Relaxed structures from a DFT study of gaseous SeH(SMe); name: hydrido(methanethiolato)selenium

They can include metastable forms and fragments. An ion may have rearranged or come apart. Learned potentials proposed many of the starting structures.

The neutral form of SeH(SMe) (1 C, 4 H, 1 S and 1 Se atoms, singlet), relaxed in ωB97X-D3(BJ):
7
pbc="F F F"
Se 0.394 1.34 1.623
H -0.515 0.548 2.462
C 0.09 -0.502 -0.852
S -0.643 1.038 -0.261
H -0.16 -1.331 -0.191
H 1.172 -0.405 -0.94
H -0.338 -0.687 -1.84

The cation of SeH(SMe) (1 C, 4 H, 1 S and 1 Se atoms, charge +1, doublet), relaxed in ωB97X-D3(BJ):
7
pbc="F F F"
Se 0.018 0.111 1.97
H -0.834 1.08 2.678
C 0.25 -0.338 -1.011
S -0.681 0.747 0.083
H -0.012 -1.378 -0.815
H 1.319 -0.163 -0.888
H -0.061 -0.059 -2.018

The anion of SeH(SMe) (1 C, 4 H, 1 S and 1 Se atoms, charge -1, doublet), relaxed in ωB97X-D3(BJ):
7
pbc="F F F"
Se 0.578 1.331 1.907
H -0.478 0.53 2.528
C 0.046 -0.483 -0.914
S -0.843 1.04 -0.511
H -0.158 -1.265 -0.177
H 1.124 -0.31 -0.932
H -0.269 -0.843 -1.9
